Relaxed surfaces of CaLa3Rh4O14 (R-3m)

Miller indices refer to the conventional cell with roughly a = 7.3 Å, c = 18.0 Å. A slab's termination, or an adsorbate's site, needn't be the most stable one. Unless it was free, the lattice is the bulk crystal's, which may come from another functional.

A (10-11) slab (2 Ca, 6 La, 28 O and 8 Rh atoms, net moment 10 μB), relaxed in r2SCAN with the first 18 atoms held:
44
Lattice="7.307 0 0 -3.5784 6.3708 0 0 0 26.1872" pbc="T T F"
La 0 2.138 11.295
Ca 3.653 2.138 11.295
Rh -1.789 5.324 11.295
La 1.864 5.324 11.295
O 1.882 3.175 12.032
O -3.254 6.181 12.337
O -1.815 3.623 12.35
O -0.319 6.179 12.35
O -0.325 1.92 13.837
O 4.047 1.908 13.843
O 1.895 5.714 13.837
Rh 0 0 14.304
Rh 3.653 0 14.304
Rh -1.789 3.185 14.304
La 1.864 3.185 14.304
O 1.833 0.657 14.771
O -0.319 4.463 14.765
O 4.053 4.451 14.771
O -1.818 3.663 7.928
O -0.356 6.162 7.928
O -3.237 6.171 8.021
La 5.414 1.108 8.155
Rh 1.803 1.006 8.442
Rh -0.055 4.309 8.413
Rh 3.735 4.306 8.442
O 3.323 2.332 8.618
O 0.282 2.315 8.724
O 1.848 4.991 8.724
O 1.862 0.697 10.326
O -0.292 4.448 10.318
O 4.033 4.406 10.326
O 5.418 1.105 10.354
O 4.025 0.197 16.207
O 6.99 0.186 16.228
O 5.528 2.765 16.207
O 1.851 3.193 16.61
Ca 0.01 4.271 17.198
Rh 5.503 1.056 17.336
La 1.884 0.992 17.367
La 3.786 4.243 17.367
O -1.709 5.277 18.114
O -0.399 1.878 18.212
O 4.054 1.904 18.219
O 1.896 5.799 18.212

A (0001) slab (2 Ca, 6 La, 28 O and 8 Rh atoms, net moment 9.9 μB), relaxed in r2SCAN with the first 18 atoms held:
44
Lattice="7.3817 0 0 -3.6909 6.3928 0 0 0 25.9934" pbc="T T F"
O -1.481 3.407 11.375
O 1.481 3.407 11.375
O 0 5.972 11.375
Rh 0 2.131 11.807
Ca 3.691 2.131 11.807
Rh -1.845 5.327 11.807
Rh 1.845 5.327 11.807
O 1.481 0.855 12.238
O 5.901 0.855 12.238
O 3.691 4.683 12.238
O 0 2.538 13.755
O -1.493 5.124 13.755
O 1.493 5.124 13.755
O 3.691 2.131 13.987
La 1.845 1.065 14.774
La 5.536 1.065 14.774
Rh 0 4.262 14.774
La 3.691 4.262 14.774
O 1.451 0.838 7.912
O 5.931 0.838 7.912
O 3.691 4.717 7.912
O 0 4.262 7.999
Rh 0 0 8.781
La -1.809 3.217 8.867
La 1.809 3.217 8.867
La 0 6.351 8.867
O 3.691 2.131 9.581
O 0 1.735 9.878
O -2.188 5.525 9.878
O 2.188 5.525 9.878
O 0 0 15.661
O -1.516 3.387 15.738
O 1.516 3.387 15.738
O 0 6.012 15.738
O 2.167 1.251 17.376
O 5.215 1.251 17.376
O 3.691 3.891 17.376
Rh -1.773 3.238 17.627
Rh 1.773 3.238 17.627
Rh 0 6.31 17.627
Ca 0 0 17.838
O 0 2.591 18.062
O -1.447 5.097 18.062
O 1.447 5.097 18.062

A (11-20) slab (3 Ca, 9 La, 42 O and 12 Rh atoms, net moment 14.9 μB), relaxed in r2SCAN:
66
Lattice="7.307 0 0 -0.1502 10.3855 0 0 0 27.4416" pbc="T T F"
O 6.79 6.746 7.754
O 3.806 6.632 7.911
La 1.707 7.978 8.179
Rh 5.354 7.719 8.405
O 3.923 9.042 8.746
O 6.783 9.103 8.687
O 1.645 6.559 9.838
O 5.428 3.931 9.905
La 3.585 5.096 9.853
O 1.702 9.551 10.006
O 1.76 3.409 10.118
O 5.402 6.916 10.125
O 5.484 0.645 10.172
Ca 7.215 5.15 10.161
Rh 3.583 10.28 10.209
Rh 7.098 10.277 10.164
O 0.327 1.308 11.539
O 3.268 1.31 11.55
O 6.897 9.033 11.609
O 3.89 9.081 11.666
Rh 1.797 2.646 11.843
La 5.44 2.619 11.762
La 1.763 7.709 11.889
Rh 5.389 7.762 11.927
O 0.293 3.914 12.229
O 3.277 3.921 12.205
O 3.928 6.442 12.212
O 6.874 6.462 12.249
La 0.022 0.082 13.721
Ca 3.612 0.117 13.721
O 5.441 1.333 13.721
O 1.796 1.942 13.721
O 5.421 4.383 13.721
Rh 3.61 5.174 13.721
Rh 7.227 5.176 13.721
O 1.765 5.973 13.721
O 5.367 8.546 13.721
O 1.732 9.087 13.721
O 0.293 3.914 15.213
O 3.277 3.921 15.237
O 3.928 6.442 15.23
O 6.874 6.462 15.192
Rh 5.389 7.762 15.514
Rh 1.797 2.646 15.598
La 1.763 7.709 15.553
La 5.44 2.619 15.68
O 6.897 9.033 15.833
O 3.89 9.081 15.775
O 0.327 1.308 15.903
O 3.268 1.31 15.891
Rh 3.583 10.28 17.233
O 5.484 0.645 17.27
O 1.76 3.409 17.323
Ca 7.215 5.15 17.281
O 5.402 6.916 17.317
Rh 7.098 10.277 17.277
O 1.702 9.551 17.436
O 5.428 3.931 17.537
La 3.585 5.096 17.589
O 1.645 6.559 17.604
O 3.923 9.042 18.696
O 6.783 9.103 18.755
Rh 5.354 7.719 19.037
La 1.707 7.978 19.262
O 3.806 6.632 19.53
O 6.79 6.746 19.687

A (21-31) slab (5 Ca, 15 La, 70 O and 20 Rh atoms, net moment 25.1 μB), relaxed in r2SCAN with the first 44 atoms held:
110
Lattice="7.307 0 0 3.4282 16.0095 0 0 0 28.4536" pbc="T T F"
O 9.039 9.719 11.891
O 5.342 9.185 12.017
O 7.475 15.098 12.138
O 10.41 15.094 12.151
O 1.745 6.688 12.609
Rh 3.578 5.904 12.794
Rh 7.232 5.904 12.794
La 5.292 13.909 12.794
Rh 8.946 13.909 12.794
O 5.411 5.119 12.98
O 7.482 12.723 13.438
O 3.11 12.719 13.451
O 1.815 2.623 13.572
O 5.425 2.089 13.698
O 3.903 7.508 13.949
O 6.838 7.499 13.939
Ca 3.653 0.851 13.992
La 7.307 0.851 13.992
Rh 5.368 8.856 13.992
La 9.021 8.856 13.992
O 3.897 10.213 14.045
O 6.832 10.204 14.034
O 5.31 15.623 14.285
O 8.92 15.088 14.411
O 3.254 4.988 14.546
O 7.626 4.992 14.532
O 5.324 12.592 15.003
Rh 1.789 3.803 15.189
La 5.443 3.803 15.189
Rh 3.503 11.808 15.189
Rh 7.157 11.808 15.189
O 8.99 11.023 15.375
O 3.26 2.614 15.845
O 7.632 2.617 15.832
O 5.393 8.527 15.966
O 9.003 7.992 16.093
O 3.11 13.402 16.333
O 7.482 13.411 16.343
O 4.047 0.107 16.439
O 6.982 0.098 16.429
La 3.578 6.755 16.386
Ca 7.232 6.755 16.386
La 5.292 14.759 16.386
Rh 8.946 14.759 16.386
O 5.313 10.95 8.214
O 7.505 12.342 8.381
Rh 7.146 10.486 8.509
O 3.089 12.312 8.453
Rh 3.493 10.467 8.585
O 8.969 9.938 8.661
O 1.713 6.213 8.831
O 5.451 6.733 8.947
La 5.288 13.365 9.045
La 3.593 5.055 9.24
Rh 8.947 13.368 9.222
O 7.459 14.608 9.337
O 10.407 14.618 9.328
O 5.432 3.805 9.393
Ca 7.231 5.077 9.432
O 3.91 8.921 9.565
O 1.785 3.254 9.777
O 6.836 9.101 9.828
O 5.477 0.761 10.274
La 1.702 7.947 10.25
Rh 5.377 7.892 10.413
Rh 7.252 0.05 10.512
Rh 3.729 0.053 10.529
O 5.275 15.302 10.59
O 5.272 12.302 11.04
O 3.876 6.785 11.061
O 6.888 6.799 11.09
O 8.955 12.734 11.066
La 5.44 2.948 11.481
O 3.28 1.619 11.639
O 7.612 1.648 11.622
Rh 1.797 2.98 11.612
O 3.278 4.311 11.642
O 7.6 4.303 11.682
La 7.113 10.906 11.676
Ca 3.542 10.978 11.819
O 1.71 5.066 16.702
O 5.501 5.417 16.901
O 3.855 10.916 16.888
O 6.827 10.932 16.922
O 5.47 2.517 17.397
Rh 3.649 1.691 17.541
Rh 7.299 1.693 17.576
Rh 5.344 9.724 17.62
La 8.993 9.754 17.669
O 1.829 0.882 17.774
O 3.895 8.634 18.111
O 6.744 8.648 18.167
O 8.975 14.31 18.308
Rh 1.796 4.638 18.549
O 3.223 3.262 18.645
Ca 3.473 12.579 18.615
O 5.183 14.07 18.649
O 7.66 3.265 18.652
O 3.313 5.777 18.739
La 5.436 4.439 18.865
La 7.13 12.628 18.916
O 7.695 5.756 18.953
O 5.294 10.958 19.047
O 8.979 11.432 19.138
O 4.073 0.756 19.241
O 6.928 0.756 19.231
Rh 8.902 15.503 19.784
La 5.291 15.844 19.94
O 7.349 14.532 20.477
O 10.287 14.711 20.682
